Relaxed structures: P63/mmc Na3P(0001) on P41212 SiO2(101)

2 cells of Na3P(0001) on 1 of SiO2(101), with [11-20] along [010]; the film is strained by +1.1% and −0.3% in the plane and +0.0% along its normal. The learned potential PET-MAD placed the film on the substrate, for up to three pairs of terminations. DFT then relaxed up to 6 Å on each side of the interface, with the rest of the substrate held and the rest of the film rigid, and the same atoms of each slab alone.

The interface (36 Na, 40 O, 12 P and 20 Si atoms), relaxed in r2SCAN+rVV10:
108
Lattice="4.9536 0 0 0 8.4577 0 0 0 60.48" pbc="T T F"
O 3.907 5.023 7.41
Si 4.208 5.911 8.625
O 3.921 7.579 8.563
O 0.823 5.942 9.165
O 2.117 0.856 9.376
O 4.556 1.629 9.375
Si 1.109 2.041 9.482
Si 3.637 0.254 9.611
O 1.571 3.469 9.828
O 3.326 5.465 9.987
Si 1.78 5.123 10.119
O 3.789 8.297 11.153
O 1.321 5.317 11.645
Si 3.987 0.318 12.691
O 3.653 1.9 12.693
O 0.569 0.077 13.123
Si 0.964 4.868 13.133
O 4.385 4.381 13.227
O 1.908 3.646 13.6
Si 3.441 3.158 13.693
O 3.046 7.95 13.703
O 1.174 6.131 14.113
Si 1.513 7.708 14.137
O 3.779 2.687 15.198
O 1.302 8.242 15.643
Si 3.989 3.22 16.704
O 3.651 4.797 16.729
O 0.569 2.978 17.138
Si 0.964 7.77 17.148
O 4.385 7.282 17.242
O 1.908 6.547 17.615
O 3.046 2.393 17.718
Si 3.441 6.06 17.708
O 1.174 0.575 18.128
Si 1.513 2.152 18.152
O 3.779 5.588 19.213
O 1.302 2.685 19.658
Si 3.989 6.121 20.719
O 3.651 7.698 20.744
Si 0.964 2.213 21.164
O 0.569 5.88 21.153
O 4.385 1.726 21.257
O 1.908 0.991 21.63
Si 3.441 0.503 21.723
O 3.046 5.295 21.733
O 1.158 3.474 22.14
Si 1.522 5.042 22.166
O 3.646 0.103 23.259
O 1.462 5.472 23.721
Si 4.129 0.3 24.776
O 0.656 8.093 24.752
O 4.621 4.388 25.238
Si 1.221 4.811 25.168
O 4.128 1.84 25.253
O 2.179 3.559 25.573
O 3.12 7.924 25.766
Si 3.764 3.242 26.049
Si 1.524 7.654 26.059
O 1.467 6.002 26.274
O 0.859 8.334 27.301
Na 1.527 1.982 27.43
Na 4.09 6.503 27.498
P 4.049 3.33 28.206
Na 1.727 4.985 28.715
Na 4.821 0.346 29.171
P 2.494 7.377 30.118
Na 2.555 1.517 31.15
Na 4.937 6.479 31.241
Na 0.024 3.402 32.869
Na 2.479 7.378 32.856
P 2.499 1.869 34.25
P 0.023 6.098 34.25
Na 0.024 0.467 34.25
Na 2.5 4.696 34.25
Na 0.023 3.288 35.721
Na 2.5 7.517 35.721
Na 2.499 1.879 37.146
Na 0.022 6.108 37.146
Na 0.022 0.471 38.618
P 0.023 3.298 38.618
Na 2.499 4.7 38.618
P 2.5 7.527 38.618
Na 2.499 1.879 40.09
Na 0.022 6.108 40.09
Na 0.023 3.288 41.515
Na 2.5 7.517 41.515
Na 0.024 0.467 42.987
P 2.499 1.869 42.987
Na 2.5 4.696 42.987
P 0.023 6.098 42.987
Na 0.023 3.288 44.458
Na 2.5 7.517 44.458
Na 2.499 1.879 45.883
Na 0.022 6.108 45.883
Na 0.022 0.471 47.354
P 0.023 3.298 47.355
Na 2.499 4.7 47.354
P 2.5 7.527 47.355
Na 2.487 1.873 48.83
Na 0.01 6.101 48.83
Na 0.017 3.279 50.216
Na 2.494 7.508 50.216
Na 0.025 0.454 51.665
P 2.498 1.85 51.732
Na 2.502 4.683 51.665
P 0.021 6.079 51.732
Na 0.026 3.288 53.148
Na 2.503 7.516 53.148

The strained slab of P63/mmc Na3P(0001) alone (36 Na and 12 P atoms), relaxed in r2SCAN+rVV10:
48
Lattice="4.9536 0 0 0 8.4577 0 0 0 38.4" pbc="T T F"
Na 2.494 1.882 6.859
Na 0.016 6.106 6.859
P 0.016 3.312 8.282
P 2.485 7.54 8.278
Na 0.008 0.482 8.363
Na 2.495 4.712 8.37
Na 2.5 1.876 9.783
Na 0.011 6.103 9.791
Na 0.024 3.278 11.17
Na 2.488 7.518 11.164
Na 0.02 0.45 12.644
P 2.495 1.852 12.644
Na 2.497 4.679 12.644
P 0.019 6.08 12.644
Na 0.019 3.271 14.115
Na 2.496 7.5 14.115
Na 2.495 1.861 15.539
Na 0.018 6.09 15.539
Na 0.018 0.454 17.011
P 0.019 3.281 17.011
Na 2.495 4.683 17.011
P 2.496 7.51 17.011
Na 2.495 1.862 18.483
Na 0.018 6.091 18.483
Na 0.019 3.271 19.909
Na 2.496 7.5 19.909
Na 0.02 0.45 21.38
P 2.495 1.852 21.38
Na 2.497 4.679 21.38
P 0.019 6.08 21.38
Na 0.019 3.271 22.852
Na 2.496 7.5 22.852
Na 2.495 1.861 24.276
Na 0.018 6.09 24.276
Na 0.018 0.454 25.748
P 0.019 3.281 25.748
Na 2.495 4.683 25.748
P 2.496 7.51 25.748
Na 2.483 1.855 27.224
Na 0.006 6.084 27.224
Na 0.013 3.261 28.61
Na 2.49 7.49 28.61
Na 0.021 0.437 30.058
P 2.494 1.832 30.125
Na 2.498 4.666 30.058
P 0.017 6.061 30.125
Na 0.023 3.27 31.541
Na 2.499 7.499 31.541
